Relaxed surfaces of Al3W4N8 (P63/mmc)

Miller indices refer to the conventional cell with roughly a = 5.7 Å, c = 10.1 Å. A slab's termination, or an adsorbate's site, needn't be the most stable one. Unless it was free, the lattice is the bulk crystal's, which may come from another functional.

A (0001) slab (12 Al, 32 N and 16 W atoms), relaxed in r2SCAN:
60
Lattice="5.69 0 0 0 9.8554 0 0 0 24.9913" pbc="T T F"
Al 4.265 2.368 7.608
Al 0.104 4.943 7.555
Al 1.431 7.37 7.627
N 4.317 4.086 8.592
N 1.403 8.969 8.636
N 5.64 1.638 8.668
N 2.896 1.667 8.681
N 1.404 4.147 8.704
N 0.038 6.536 8.702
N 2.794 6.568 8.691
N 4.298 9.046 8.767
W 1.411 0.811 9.851
W 0.008 3.278 9.93
W 2.83 3.319 9.944
W 4.225 5.75 9.941
W 2.865 8.223 9.901
W 4.282 0.794 9.983
W 1.437 5.73 10.036
W 5.663 8.236 9.973
N 1.48 9.016 11.243
N 0.019 1.703 11.267
N 2.825 1.654 11.328
N 1.36 4.053 11.301
N 4.32 4.078 11.272
N 2.857 6.646 11.287
N 4.203 8.995 11.309
N 5.66 6.558 11.37
Al 2.807 0.003 12.468
Al 1.407 2.447 12.495
Al 4.252 2.481 12.496
Al 5.652 4.924 12.523
Al 1.408 7.402 12.486
Al 4.253 7.381 12.505
N 2.815 8.225 13.621
N 1.475 0.85 13.72
N 4.205 0.875 13.69
N 2.864 3.225 13.724
N 5.67 3.273 13.663
N 1.358 5.789 13.683
N 4.325 5.767 13.748
N 0.012 8.137 13.705
W 5.675 1.609 15.047
W 1.437 4.134 15.009
W 2.818 6.547 15.018
W 4.282 9.053 14.956
W 2.853 1.649 15.061
W 4.256 4.117 15.141
W 0.02 6.56 15.091
W 1.38 9.033 15.05
N 1.453 5.737 16.224
N 4.249 0.78 16.287
N 0.051 3.261 16.31
N 2.795 3.29 16.323
N 2.883 8.247 16.289
N 5.639 8.215 16.3
N 1.472 0.842 16.399
N 4.248 5.814 16.355
Al 1.42 2.56 17.383
Al 4.276 7.413 17.364
Al 2.949 9.84 17.437

A (0001) slab (6 Al, 16 N and 8 W atoms), relaxed in r2SCAN with the first 15 atoms held:
30
Lattice="5.69 0 0 -2.845 4.9277 0 0 0 23.8299" pbc="T T F"
W 1.383 0.799 9.933
W 4.307 0.799 9.933
W 0 3.285 9.933
W 2.845 3.33 9.933
N 2.845 1.643 11.334
N 0 1.705 11.28
N -1.368 4.075 11.28
N 1.368 4.075 11.28
Al 2.845 0 12.496
Al -1.423 2.464 12.496
Al 1.423 2.464 12.496
N 1.477 0.853 13.712
N 4.213 0.853 13.712
N 2.845 3.223 13.712
N 0 3.285 13.657
Al -1.394 2.481 7.305
Al 1.394 2.481 7.305
Al 0 4.894 7.305
N 2.845 1.643 8.593
N 0 1.672 8.599
N -1.397 4.092 8.599
N 1.397 4.092 8.599
W 0 1.625 15.075
W 2.845 1.643 15.145
W -1.437 4.115 15.075
W 1.437 4.115 15.075
N 1.392 0.804 16.214
N 4.298 0.804 16.214
N 0 3.285 16.163
N 2.845 3.32 16.214

A (10-12) slab (18 Al, 48 N and 24 W atoms), relaxed in r2SCAN:
90
Lattice="5.69 0 0 0 14.2203 0 0 0 25.397" pbc="T T F"
Al 4.201 5.811 7.353
N 5.596 7.109 7.629
N 2.883 7.201 7.599
N 1.417 10.375 7.7
N 4.19 10.455 7.663
Al 5.668 11.411 7.926
W 1.348 8.487 8.093
W 4.289 8.606 8.14
W 2.806 0.696 8.585
W 5.647 0.829 8.663
Al 2.799 11.031 8.78
N 1.473 2.227 8.914
N 4.123 2.232 8.912
N 2.807 12.906 8.884
N 5.657 12.98 8.854
Al 2.765 3.673 9.059
N 4.16 5.211 9.308
N 1.477 5.183 9.435
N 5.679 8.731 9.649
N 2.816 8.869 9.609
W 5.674 6.632 9.75
W 2.812 6.722 9.708
W 1.397 13.245 10.363
W 4.225 13.243 10.361
N 2.809 0.594 10.606
N 1.46 11.134 10.636
N 4.17 11.134 10.64
N 5.653 0.601 10.714
Al 1.392 2.026 10.884
Al 4.227 2.031 10.876
Al 1.363 9.153 10.946
Al 4.283 9.145 10.954
N 2.82 3.431 11.124
N 5.662 3.419 11.236
N 1.467 7.087 11.242
N 4.173 7.092 11.233
W 1.386 4.992 11.491
W 4.264 4.991 11.472
W 5.659 11.509 12.077
W 2.816 11.571 12.145
N 5.658 9.459 12.347
N 2.828 9.39 12.359
N 1.325 13.025 12.499
N 4.3 13.024 12.5
Al 5.653 0.28 12.698
Al 2.829 7.39 12.698
N 1.325 1.755 12.898
N 4.3 1.756 12.897
N 5.658 5.321 13.05
N 2.828 5.39 13.038
W 2.816 3.209 13.252
W 5.659 3.271 13.32
W 1.386 9.788 13.906
W 4.264 9.789 13.925
N 1.467 7.693 14.155
N 4.173 7.688 14.164
N 5.662 11.362 14.161
N 2.82 11.35 14.273
Al 4.283 5.635 14.443
Al 1.363 5.627 14.451
Al 4.227 12.749 14.521
Al 1.392 12.754 14.513
N 5.653 14.18 14.683
N 1.46 3.646 14.761
N 4.17 3.647 14.757
N 2.809 14.187 14.791
W 1.397 1.535 15.034
W 4.225 1.537 15.036
W 5.674 8.148 15.647
N 5.679 6.05 15.748
W 2.812 8.058 15.689
N 2.816 5.911 15.788
N 1.477 9.597 15.962
N 4.16 9.569 16.089
Al 2.765 11.107 16.338
N 5.657 1.8 16.543
N 2.807 1.874 16.513
N 4.123 12.548 16.485
N 1.473 12.553 16.482
Al 2.799 3.75 16.617
W 5.647 13.951 16.734
W 2.806 14.084 16.812
W 4.289 6.175 17.257
W 1.348 6.294 17.304
Al 5.668 3.369 17.471
N 4.19 4.325 17.734
N 1.417 4.405 17.697
N 2.883 7.579 17.798
N 5.596 7.671 17.768
Al 4.201 8.97 18.044

A (10-11) slab (18 Al, 48 N and 24 W atoms), relaxed in r2SCAN with the first 32 atoms held:
90
Lattice="5.69 0 0 2.845 11.3742 0 0 0 28.031" pbc="T T F"
N 2.845 5.27 11.811
N 5.69 5.346 11.779
N 4.322 7.831 12.097
N 7.058 7.831 12.097
W 2.845 3.371 12.652
W 5.69 3.352 12.693
N 1.477 1.815 12.78
N 4.213 1.815 12.78
Al 2.845 0.35 13.022
Al 4.268 6.037 13.022
Al 7.113 6.037 13.022
N 4.322 10.259 13.263
N 7.058 10.259 13.263
W 2.845 8.722 13.351
W 5.69 8.703 13.392
N 1.477 4.243 13.947
N 4.213 4.243 13.947
N 5.69 6.804 14.233
N 2.845 6.728 14.265
W 1.383 2.314 14.852
W 4.307 2.314 14.852
N 2.845 0.685 15.006
N 5.69 0.707 15.086
Al 2.845 4.97 15.243
Al 4.268 10.657 15.243
Al 7.113 10.657 15.243
N 5.69 9.232 15.399
N 2.845 9.254 15.48
W 4.307 7.625 15.633
W 7.073 7.625 15.633
N 2.845 3.211 16.22
N 5.69 3.135 16.252
N 5.69 7.274 7.253
N 4.286 10.006 7.725
N 7.094 10.006 7.725
Al 4.209 8.182 8.02
Al 7.171 8.182 8.02
W 5.69 5.643 8.235
N 1.339 4.081 8.35
N 4.351 4.081 8.35
W 2.845 5.549 8.385
Al 5.69 2.484 8.531
N 1.334 1.052 8.818
N 4.356 1.052 8.818
W 5.69 10.881 8.818
W 2.845 10.841 8.876
N 4.347 6.358 9.587
N 7.033 6.358 9.587
N 2.845 9.044 9.862
N 5.69 8.978 9.869
W 1.425 4.462 10.424
W 4.265 4.462 10.424
N 2.845 2.875 10.649
N 5.69 2.869 10.607
Al 1.431 1.404 10.691
Al 4.259 1.404 10.691
Al 5.69 7.242 10.691
N 2.845 11.363 10.935
N 2.845 0.042 11.057
W 4.238 9.803 11.153
W 7.142 9.803 11.153
N 1.488 5.71 16.525
N 4.202 5.71 16.525
W 2.845 1.196 17.144
W 5.69 1.236 17.104
N 4.228 11.048 17.215
N 7.152 11.048 17.215
Al 1.423 3.861 17.52
Al 4.267 3.861 17.52
Al 2.845 9.584 17.471
N 4.224 8.097 17.66
N 7.156 8.097 17.66
W 2.845 6.554 17.841
W 5.69 6.568 17.776
N 1.396 2.076 18.421
N 4.294 2.076 18.421
N 5.69 4.666 18.596
N 2.845 4.64 18.696
W 1.438 0.073 19.283
W 4.252 0.073 19.283
N 2.845 9.776 19.387
Al 4.311 8.527 19.575
Al 7.069 8.527 19.575
N 5.69 9.947 19.716
Al 5.69 2.601 19.888
N 2.845 7.053 19.918
N 5.69 7.099 19.867
W 1.382 5.482 19.986
W 4.308 5.482 19.986
N 5.69 0.826 20.464

A (10-13) slab (24 Al, 64 N and 32 W atoms), relaxed in r2SCAN with the first 45 atoms held:
120
Lattice="5.69 0 0 2.845 17.9897 0 0 0 25.9721" pbc="T T F"
N 2.845 5.421 11.096
N 5.69 5.401 11.177
W 2.845 11.573 11.429
W 5.69 11.535 11.455
N 2.845 13.638 11.636
N 5.69 13.721 11.645
Al 1.423 6.738 11.663
Al 4.268 6.738 11.663
Al 5.69 15.733 11.663
N 5.69 17.744 11.682
N 2.845 17.827 11.691
W 2.845 1.94 11.871
W 5.69 1.903 11.897
N 2.845 8.075 12.15
N 5.69 8.054 12.23
N 1.368 3.32 12.554
N 4.322 3.32 12.554
W 4.307 9.567 12.82
W 7.073 9.567 12.82
N 4.213 11.691 12.986
N 7.167 11.691 12.986
Al 5.69 4.713 13.067
Al 4.268 13.708 13.067
Al 7.113 13.708 13.067
N 4.322 15.725 13.148
N 7.058 15.725 13.148
W 4.228 17.849 13.314
W 7.152 17.849 13.314
N 1.368 6.107 13.581
N 4.322 6.107 13.581
N 5.69 1.372 13.904
N 2.845 1.352 13.985
W 5.69 7.523 14.237
W 2.845 7.486 14.263
N 5.69 9.589 14.444
Al 1.423 2.688 14.471
Al 4.268 2.688 14.471
N 2.845 9.672 14.453
Al 2.845 11.683 14.471
N 2.845 13.695 14.49
N 5.69 13.778 14.499
W 5.69 15.843 14.705
W 2.845 15.881 14.679
N 2.845 4.005 15.038
N 5.69 4.025 14.958
N 4.629 1.969 7.342
Al 5.704 13.145 7.299
N 4.282 5.822 7.57
N 1.391 6.09 7.608
Al 4.198 0.2 7.651
Al 4.233 3.74 7.679
W 4.307 7.943 7.815
W 1.387 7.991 7.833
N 4.335 14.317 7.987
N 7.097 14.259 8.033
N 5.662 9.549 8.139
N 2.845 9.505 8.438
W 5.737 15.691 8.597
W 2.833 15.597 8.66
Al 5.668 1.863 8.876
Al 4.294 10.696 8.886
Al 7.067 10.704 8.879
N 5.743 17.727 8.879
N 8.481 17.85 8.912
N 2.879 3.889 9
N 5.659 3.856 9.02
W 2.826 5.944 9.047
W 5.691 5.98 9.09
N 2.857 12.104 9.383
N 5.694 12.121 9.374
N 1.48 7.402 9.777
N 4.207 7.362 9.756
W 4.267 13.637 9.984
W 7.138 13.624 9.998
Al 4.288 17.802 10.032
Al 2.849 8.763 10.248
N 4.338 15.747 10.159
N 7.034 15.708 10.189
N 1.382 1.833 10.342
Al 7.131 17.737 10.25
N 4.299 1.845 10.397
W 1.452 3.938 10.488
W 4.242 3.953 10.562
N 4.232 10.158 10.809
N 7.146 10.165 10.807
N 4.3 17.26 15.313
N 7.073 17.258 15.314
W 1.458 5.478 15.634
W 4.238 5.482 15.635
N 1.408 7.597 15.768
N 4.284 7.597 15.77
Al 2.824 0.679 15.885
N 4.197 11.703 15.871
N 7.184 11.702 15.871
Al 4.239 9.589 16.045
Al 7.143 9.592 16.043
W 4.283 13.788 16.152
W 7.097 13.787 16.151
N 1.485 2.072 16.371
N 4.197 2.066 16.362
N 2.843 15.299 16.716
N 5.689 15.302 16.76
W 2.854 3.514 17.124
W 5.707 3.46 17.076
N 2.84 5.494 17.087
N 5.7 5.635 17.139
Al 5.695 7.576 17.119
N 5.692 9.515 17.233
Al 4.209 16.676 17.212
Al 7.136 16.675 17.206
N 2.846 9.835 17.284
W 5.69 11.712 17.347
W 2.845 11.726 17.436
N 5.66 17.881 17.67
N 4.316 12.917 18.028
N 7.065 12.917 18.028
N 2.821 17.782 17.992
W 1.344 1.39 18.268
W 4.288 1.413 18.274
N 4.334 3.316 18.534
